Relaxed point defects in Bi2Mg4O9 (P-3c1)

Each is one defect in a periodic cell, named by the atoms that it adds and removes. Nearby atoms may have rearranged, and its site needn't be the most stable one. Unless it was free, the lattice is the bulk crystal's, which may come from another functional.

One interstitial Na atom (Bi16Mg32NaO72, charge +1), relaxed in r2SCAN:
121
Lattice="10.5746 0 0 5.2873 9.1579 0 0 0 14.2286" pbc="T T T"
Mg 10.568 3.043 0.222
Mg 7.926 7.641 0.222
Mg 13.229 7.63 0.222
O 6.308 1.569 1.143
O 3.493 2.91 1.144
O 6.061 4.677 1.143
O 8.673 0.143 1.189
O 3.399 0.152 1.193
O 1.076 1.574 1.188
O 8.743 2.867 1.193
O 11.289 4.709 1.193
O 3.72 6.137 1.194
O 9.008 6.184 1.193
O 6.113 7.439 1.187
O 11.426 7.422 1.192
Bi 0 0 1.995
Bi 7.967 4.606 1.991
Bi 13.176 4.595 1.992
Bi 10.581 9.111 1.99
Na 5.287 3.052 2.389
Mg 2.622 1.501 2.671
Mg 7.963 1.519 2.672
Mg 5.276 6.135 2.672
Mg 10.574 6.105 2.673
O 6.853 0.011 3.547
O 1.871 3.216 3.548
O 7.137 5.928 3.548
O 4.504 1.39 3.588
O 9.799 1.366 3.552
O 7.117 3.204 3.589
O 4.24 4.561 3.589
O 9.507 4.572 3.553
O 12.434 5.946 3.553
O 9.781 7.795 3.553
O 15.066 7.802 3.552
O 6.859 9.145 3.551
Mg 10.58 3.043 4.453
Mg 7.92 7.63 4.453
Mg 13.223 7.64 4.453
Mg 5.287 3.051 4.771
Bi 0 -0.001 5.115
Bi 7.943 4.581 5.121
Bi 13.21 4.586 5.12
Bi 10.571 9.144 5.12
O 11.409 1.711 5.916
O 8.994 2.998 5.92
O 11.312 4.44 5.909
O 8.765 6.298 5.909
O 14.054 6.289 5.92
O 6.352 7.578 5.916
O 11.646 7.575 5.909
O 8.674 9.026 5.92
O 13.962 9.023 5.917
O 6.094 1.674 6.01
O 3.691 3.042 6.01
O 6.076 4.438 6.01
Mg 2.635 1.526 6.899
Mg 7.935 1.519 6.899
Mg 5.291 6.112 6.898
Mg 10.574 6.105 6.876
Mg 10.571 3.047 7.35
Mg 7.927 7.636 7.35
Mg 13.223 7.631 7.35
Mg 5.286 3.052 7.48
O 1.889 0.137 8.297
O 7.19 0.126 8.303
O 4.209 1.565 8.327
O 9.511 1.569 8.297
O 1.8 2.868 8.303
O 7.114 2.864 8.327
O 4.537 4.73 8.326
O 9.826 4.72 8.283
O 6.869 6.165 8.303
O 12.148 6.151 8.283
O 9.747 7.446 8.283
O 4.459 7.453 8.297
Bi 10.573 0 9.118
Bi 7.938 4.592 9.105
Bi 13.202 4.58 9.105
Bi 10.581 9.145 9.105
Mg 2.639 1.515 9.781
Mg 7.941 1.529 9.781
Mg 5.279 6.114 9.781
Mg 10.574 6.105 9.769
O 6.079 1.352 10.648
O 3.418 3.216 10.647
O 6.362 4.589 10.648
O 8.999 0.002 10.674
O 0.788 1.362 10.674
O 8.73 3.226 10.66
O 11.633 4.581 10.665
O 13.989 5.949 10.66
O 8.724 5.951 10.665
O 6.072 7.793 10.674
O 11.364 7.785 10.665
O 9.002 9.142 10.661
Mg 5.287 3.052 11.443
Mg 10.575 3.052 11.559
Mg 7.929 7.631 11.559
Mg 13.217 7.633 11.559
Bi 10.573 0 12.22
Bi 7.936 4.58 12.202
Bi 13.213 4.583 12.202
Bi 10.572 9.152 12.203
O 4.421 1.711 12.967
O 9.751 1.707 13.045
O 6.88 2.973 12.966
O 12.154 3.019 13.041
O 4.557 4.472 12.966
O 7.111 6.279 13.041
O 14.793 7.591 13.045
O 7.176 9.016 13.045
O 12.456 9.017 13.041
O 9.814 4.439 13.05
O 12.396 6.279 13.051
O 9.51 7.596 13.05
Mg 2.636 1.526 13.972
Mg 7.934 1.519 13.972
Mg 5.291 6.111 13.972
Mg 10.574 6.105 13.978
Mg 5.287 3.052 14.189

One interstitial Na atom (Bi16Mg32NaO72, charge -1), loosely relaxed in r2SCAN:
121
Lattice="10.5746 0 0 5.2873 9.1579 0 0 0 14.2286" pbc="T T T"
Mg 10.584 3.049 0.211
Mg 7.931 7.613 0.248
Mg 5.287 3.063 0.253
Mg 13.24 7.641 0.261
O 3.426 0.148 1.022
O 8.845 0.166 0.994
O 6.373 1.538 0.992
O 11.363 7.455 0.982
O 3.423 2.943 1.067
O 8.779 2.874 1.144
O 8.972 6.07 1.087
O 1.085 1.591 1.159
O 6.029 4.714 1.186
O 11.318 4.705 1.158
O 3.722 6.163 1.185
O 6.137 7.426 1.181
Bi 10.595 9.153 1.929
Bi 0.05 0.002 1.974
Bi 7.929 4.557 1.99
Bi 13.211 4.592 1.983
Mg 7.972 1.502 2.524
Mg 2.698 1.54 2.583
Mg 10.556 6.125 2.58
Mg 5.299 6.1 2.663
O 12.406 9.021 3.109
O 4.535 1.495 3.26
O 9.766 7.757 3.321
O 1.593 0.017 3.527
O 9.798 1.356 3.52
O 1.864 3.203 3.535
O 7.166 3.196 3.53
O 4.231 4.564 3.542
O 9.51 4.587 3.541
O 12.415 5.921 3.524
O 7.167 5.969 3.54
O 4.508 7.785 3.529
Na 5.614 0.111 4.428
Mg 5.286 2.941 4.404
Mg 10.567 3.046 4.421
Mg 8.091 7.718 4.375
Mg 13.148 7.658 4.369
Bi 2.672 4.562 5.075
Bi 7.913 4.619 5.081
Bi 5.266 9.122 5.073
O 6.14 1.736 5.921
O 11.309 1.699 5.915
O 8.993 3.066 5.921
O 11.357 4.384 5.911
O 6.029 4.466 5.904
O 8.774 6.312 5.95
O 14.054 6.271 5.897
O 11.641 7.53 5.891
O 6.287 7.553 5.915
O 13.938 9.03 5.917
O 8.506 9.059 5.886
O 3.694 2.98 5.952
Mg 2.502 1.556 6.828
Mg 7.952 1.586 6.826
Mg 10.617 6.011 6.809
Bi 10.442 9.119 6.755
Mg 5.257 6.093 6.851
Mg 5.314 3.095 7.316
Mg 10.546 3.052 7.337
Mg 7.805 7.624 7.309
Mg 13.222 7.588 7.297
O 1.872 0.146 8.309
O 9.476 1.575 8.293
O 1.789 2.854 8.3
O 7.1 2.871 8.315
O 4.529 4.718 8.285
O 9.826 4.73 8.289
O 6.831 6.144 8.287
O 12.132 6.146 8.3
O 4.437 7.44 8.289
O 7.129 0.097 8.424
O 4.271 1.564 8.448
O 9.695 7.516 8.448
Bi 7.923 4.593 9.104
Bi 13.208 4.569 9.098
Bi 15.834 9.153 9.109
Bi 5.299 0.009 9.514
Mg 2.607 1.529 9.789
Mg 7.947 1.552 9.786
Mg 5.277 6.103 9.766
Mg 10.574 6.083 9.782
O 11.337 1.359 10.65
O 8.726 3.237 10.646
O 11.647 4.568 10.647
O 13.998 5.934 10.645
O 3.44 3.212 10.657
O 6.354 4.584 10.651
O 8.708 5.963 10.653
O 6.062 7.795 10.651
O 14.264 9.148 10.661
O 3.683 0.075 10.864
O 6.157 1.363 10.867
O 11.316 7.732 10.858
Mg 10.577 3.054 11.536
Mg 5.3 3.073 11.585
Mg 7.902 7.638 11.58
Mg 13.225 7.604 11.583
Bi 2.655 4.562 12.218
Bi 7.938 4.602 12.214
Bi 15.837 9.155 12.22
Bi 10.577 9.15 12.523
O 9.748 1.745 12.97
O 4.43 1.778 13.044
O 6.879 3.043 13.029
O 12.138 2.991 12.987
O 9.846 4.436 12.986
O 4.561 4.455 13.011
O 7.081 6.298 13.015
O 12.412 6.257 13.035
O 9.456 7.518 13.034
O 14.798 7.547 12.999
O 7.145 9.016 13.037
O 12.554 9.009 13.035
Mg 7.969 1.561 13.941
Mg 2.61 1.535 13.97
Mg 5.29 6.103 13.998
Mg 10.584 6.061 13.962
